Relaxed structures: F-43m GaN(110) on P-4m2 InGaP2(112) [zincblende (110)]

3 cells of GaN(110) on 1 of InGaP2(112), with [1-1-2] along [1-10]; the film is strained by +3.0% and +2.3% in the plane and −1.1% along its normal. The learned potential PET-MAD placed the film on the substrate, for up to three pairs of terminations. DFT then relaxed up to 6 Å on each side of the interface, with the rest of the substrate held and the rest of the film rigid, and the same atoms of each slab alone.

The strained slab of F-43m GaN(110) alone (36 Ga and 36 N atoms), relaxed in r2SCAN+rVV10:
72
Lattice="5.6352 0 0 0 8.0219 0 0 0 30.24" pbc="T T F"
N 3.875 1.196 6.514
N 0.118 3.87 6.514
N 1.997 6.544 6.514
Ga 5.519 2.038 6.722
Ga 1.762 4.711 6.722
Ga 3.64 7.385 6.722
N 1.038 1.211 8.044
Ga 2.873 1.913 8.01
N 2.916 3.885 8.044
Ga 4.752 4.587 8.01
N 4.795 6.559 8.044
Ga 0.995 7.261 8.01
N 3.837 1.224 9.628
Ga 0.064 1.907 9.646
N 0.08 3.898 9.628
Ga 1.942 4.581 9.646
N 1.959 6.572 9.628
Ga 3.821 7.255 9.646
N 1.027 1.219 11.196
Ga 2.888 1.903 11.19
N 2.905 3.893 11.196
Ga 4.766 4.577 11.19
N 4.783 6.567 11.196
Ga 1.01 7.251 11.19
N 3.841 1.221 12.761
Ga 0.068 1.904 12.761
N 0.084 3.895 12.761
Ga 1.946 4.578 12.761
N 1.962 6.569 12.761
Ga 3.825 7.252 12.761
N 1.023 1.221 14.332
Ga 2.885 1.904 14.333
N 2.901 3.895 14.332
Ga 4.764 4.578 14.333
N 4.78 6.569 14.332
Ga 1.007 7.252 14.333
N 3.841 1.221 15.904
Ga 0.068 1.904 15.905
N 0.084 3.895 15.904
Ga 1.946 4.578 15.905
N 1.962 6.569 15.904
Ga 3.825 7.252 15.905
N 1.023 1.221 17.476
Ga 2.885 1.904 17.477
N 2.901 3.895 17.476
Ga 4.764 4.578 17.477
N 4.78 6.569 17.476
Ga 1.007 7.252 17.477
N 3.841 1.221 19.048
Ga 0.068 1.904 19.049
N 0.084 3.895 19.048
Ga 1.946 4.578 19.049
N 1.962 6.569 19.048
Ga 3.825 7.252 19.049
N 1.014 1.227 20.618
Ga 2.877 1.91 20.592
N 2.893 3.901 20.618
Ga 4.755 4.584 20.592
N 4.771 6.575 20.618
Ga 0.999 7.258 20.592
N 3.851 1.215 22.197
Ga 0.051 1.917 22.235
N 0.094 3.889 22.197
Ga 1.93 4.591 22.235
N 1.972 6.563 22.197
Ga 3.808 7.265 22.235
Ga 2.699 2.043 23.514
Ga 4.577 4.717 23.514
Ga 0.82 7.391 23.514
N 1.059 1.199 23.727
N 2.938 3.873 23.727
N 4.816 6.547 23.727
